Relaxed surfaces of Ti3RhSe6 (R-3)

Miller indices refer to the conventional cell with roughly a = 6.2 Å, c = 17.7 Å. A slab's termination, or an adsorbate's site, needn't be the most stable one. Unless it was free, the lattice is the bulk crystal's, which may come from another functional.

A (11-23) slab (6 Rh, 36 Se and 18 Ti atoms), relaxed in RPBE with the first 22 atoms held:
60
Lattice="11.0229 0 0 -3.6743 13.6483 0 0 0 23.1448" pbc="T T F"
Ti 3.674 0.297 10.165
Ti 1.837 7.121 10.165
Se 0.018 2.617 11.324
Se 7.327 2.62 11.329
Se -1.819 9.441 11.324
Se 5.49 9.444 11.329
Se 3.678 2.634 11.357
Se 1.841 9.458 11.357
Ti 1.837 4.545 11.523
Ti 0 11.369 11.523
Ti 9.186 4.357 11.622
Rh 5.511 4.451 11.572
Ti 7.349 11.181 11.622
Rh 3.674 11.275 11.572
Se -0.018 6.286 11.821
Se 3.696 6.283 11.815
Se 7.345 6.268 11.788
Se -1.855 13.11 11.821
Se 1.859 13.107 11.815
Se 5.508 13.092 11.788
Ti 9.186 1.781 12.98
Ti 7.349 8.605 12.98
Se 5.592 4.709 7.984
Se 9.201 1.671 8.057
Se 7.411 8.31 8.175
Se 1.904 1.483 8.43
Se 3.632 8.09 8.409
Se 0.105 8.167 8.387
Se 5.462 1.213 8.451
Se 9.207 4.913 8.841
Ti 7.344 2.934 8.871
Ti 3.789 3.033 8.931
Se 1.914 4.86 8.904
Se 0.04 11.707 8.873
Rh 0.002 3.165 8.968
Ti 1.865 9.833 8.973
Rh -1.734 9.868 8.957
Ti 5.393 9.89 8.998
Se 7.362 11.493 8.962
Se 3.708 11.709 8.966
Ti 7.159 6.085 9.267
Ti 3.863 2.817 13.878
Ti 1.956 12.66 14.147
Se 9.108 4.043 14.24
Rh -0.002 5.737 14.177
Ti 7.233 5.869 14.214
Se 3.64 10.842 14.179
Se -0.013 11.057 14.183
Rh -1.94 12.683 14.188
Ti 5.483 12.718 14.172
Se 1.816 3.989 14.304
Ti 3.679 5.968 14.274
Se 7.308 10.843 14.272
Se 7.391 0.813 14.735
Se -1.904 7.419 14.714
Se 5.561 7.69 14.694
Se -0.105 0.736 14.758
Se 3.612 0.593 14.969
Se 1.821 7.231 15.087
Se 5.43 4.193 15.16

A (11-23) slab with H added as an adsorbate (1 H, 6 Rh, 36 Se and 18 Ti atoms), relaxed in RPBE with the first 39 atoms held:
61
Lattice="11.0229 0 0 -3.6743 13.6483 0 0 0 23.1448" pbc="T T F"
Se 5.592 4.709 6.734
Se 9.201 1.671 6.807
Se 7.411 8.31 6.925
Se 0.105 8.167 7.137
Se 5.462 1.213 7.201
Se 1.904 1.483 7.18
Se 3.632 8.09 7.159
Ti 7.344 2.934 7.621
Se 9.207 4.913 7.591
Se 0.04 11.707 7.623
Ti 3.789 3.033 7.681
Rh 0.002 3.165 7.718
Se 1.914 4.86 7.654
Ti 1.865 9.833 7.723
Rh -1.734 9.868 7.707
Ti 5.393 9.89 7.748
Se 7.362 11.493 7.712
Se 3.708 11.709 7.716
Ti 7.159 6.085 8.017
Ti 3.674 0.297 8.915
Ti 1.837 7.121 8.915
Se 0.018 2.617 10.074
Se 3.678 2.634 10.107
Se 7.327 2.62 10.079
Se -1.819 9.441 10.074
Se 5.49 9.444 10.079
Se 1.841 9.458 10.107
Ti 1.837 4.545 10.273
Rh 5.511 4.451 10.322
Rh 3.674 11.275 10.322
Ti 0 11.369 10.273
Ti 9.186 4.357 10.372
Ti 7.349 11.181 10.372
Se 7.345 6.268 10.538
Se 5.508 13.092 10.538
Se -0.018 6.286 10.571
Se 3.696 6.283 10.565
Se -1.855 13.11 10.571
Se 1.859 13.107 10.565
Ti 9.206 1.718 11.818
Ti 7.436 8.498 11.914
Ti 3.892 2.795 12.628
Rh 0.059 5.69 12.915
Se 3.629 10.798 12.919
Se 0.024 10.988 12.932
Ti 1.943 12.633 12.892
Ti 5.424 12.679 12.919
Se 1.819 3.913 13.043
Se 9.126 4.03 12.988
Ti 7.167 5.774 12.956
Ti 3.705 5.9 13.014
Se 7.295 10.863 13.02
Rh -1.886 12.618 13.084
Se 5.55 7.659 13.442
Se 7.369 0.797 13.486
Se -1.899 7.336 13.481
Se -0.143 0.653 13.593
Se 3.668 0.561 13.762
Se 1.863 7.164 13.86
Se 5.43 4.138 13.985
H -1.936 12.354 14.623

A (11-23) slab with H added as an adsorbate (1 H, 6 Rh, 36 Se and 18 Ti atoms), relaxed in RPBE with the first 39 atoms held:
61
Lattice="11.0229 0 0 -3.6743 13.6483 0 0 0 23.1448" pbc="T T F"
Se 5.592 4.709 6.734
Se 9.201 1.671 6.807
Se 7.411 8.31 6.925
Se 0.105 8.167 7.137
Se 5.462 1.213 7.201
Se 1.904 1.483 7.18
Se 3.632 8.09 7.159
Ti 7.344 2.934 7.621
Se 9.207 4.913 7.591
Se 0.04 11.707 7.623
Ti 3.789 3.033 7.681
Rh 0.002 3.165 7.718
Se 1.914 4.86 7.654
Ti 1.865 9.833 7.723
Rh -1.734 9.868 7.707
Ti 5.393 9.89 7.748
Se 7.362 11.493 7.712
Se 3.708 11.709 7.716
Ti 7.159 6.085 8.017
Ti 3.674 0.297 8.915
Ti 1.837 7.121 8.915
Se 0.018 2.617 10.074
Se 3.678 2.634 10.107
Se 7.327 2.62 10.079
Se -1.819 9.441 10.074
Se 5.49 9.444 10.079
Se 1.841 9.458 10.107
Ti 1.837 4.545 10.273
Rh 5.511 4.451 10.322
Rh 3.674 11.275 10.322
Ti 0 11.369 10.273
Ti 9.186 4.357 10.372
Ti 7.349 11.181 10.372
Se 7.345 6.268 10.538
Se 5.508 13.092 10.538
Se -0.018 6.286 10.571
Se 3.696 6.283 10.565
Se -1.855 13.11 10.571
Se 1.859 13.107 10.565
Ti 9.199 1.708 11.816
Ti 7.396 8.506 11.926
Ti 3.848 2.761 12.61
Rh -0.068 5.687 12.921
Ti 7.104 5.722 12.939
Se 3.622 10.801 12.923
Se 0.008 10.996 12.928
Rh -1.893 12.645 12.934
Ti 1.926 12.642 12.898
Ti 5.437 12.661 12.916
Se 9.074 4.002 12.994
Ti 3.841 5.741 12.964
Se 7.321 10.834 13.034
Se 1.82 3.982 13.082
H 1.867 8.329 13.231
Se 5.499 7.636 13.414
Se -0.094 0.653 13.52
Se 7.394 0.772 13.518
Se 9.044 7.287 13.522
Se 3.637 0.539 13.777
Se 5.468 4.027 13.965
Se 1.771 7.057 14

A (11-23) slab (6 Rh, 36 Se and 18 Ti atoms), relaxed in RPBE with the first 39 atoms held:
60
Lattice="11.0229 0 0 -3.6743 13.6483 0 0 0 23.1448" pbc="T T F"
Se 5.592 4.709 6.734
Se 9.201 1.671 6.807
Se 7.411 8.31 6.925
Se 0.105 8.167 7.137
Se 5.462 1.213 7.201
Se 1.904 1.483 7.18
Se 3.632 8.09 7.159
Ti 7.344 2.934 7.621
Se 9.207 4.913 7.591
Se 0.04 11.707 7.623
Ti 3.789 3.033 7.681
Rh 0.002 3.165 7.718
Se 1.914 4.86 7.654
Ti 1.865 9.833 7.723
Rh -1.734 9.868 7.707
Ti 5.393 9.89 7.748
Se 7.362 11.493 7.712
Se 3.708 11.709 7.716
Ti 7.159 6.085 8.017
Ti 3.674 0.297 8.915
Ti 1.837 7.121 8.915
Se 0.018 2.617 10.074
Se 3.678 2.634 10.107
Se 7.327 2.62 10.079
Se -1.819 9.441 10.074
Se 5.49 9.444 10.079
Se 1.841 9.458 10.107
Ti 1.837 4.545 10.273
Rh 5.511 4.451 10.322
Rh 3.674 11.275 10.322
Ti 0 11.369 10.273
Ti 9.186 4.357 10.372
Ti 7.349 11.181 10.372
Se 7.345 6.268 10.538
Se 5.508 13.092 10.538
Se -0.018 6.286 10.571
Se 3.696 6.283 10.565
Se -1.855 13.11 10.571
Se 1.859 13.107 10.565
Ti 9.193 1.715 11.817
Ti 7.421 8.529 11.904
Ti 3.899 2.82 12.63
Rh 0.042 5.689 12.916
Se 3.627 10.805 12.92
Se 0.006 11.012 12.934
Ti 1.938 12.637 12.894
Rh -1.897 12.658 12.931
Ti 5.441 12.671 12.919
Se 1.819 3.929 13.044
Se 9.114 4.027 12.99
Ti 7.172 5.788 12.958
Ti 3.699 5.916 13.018
Se 7.32 10.846 13.034
Se 5.549 7.667 13.447
Se -0.097 0.67 13.518
Se 7.388 0.785 13.511
Se -1.908 7.341 13.481
Se 3.634 0.58 13.716
Se 1.849 7.171 13.855
Se 5.427 4.163 14.003
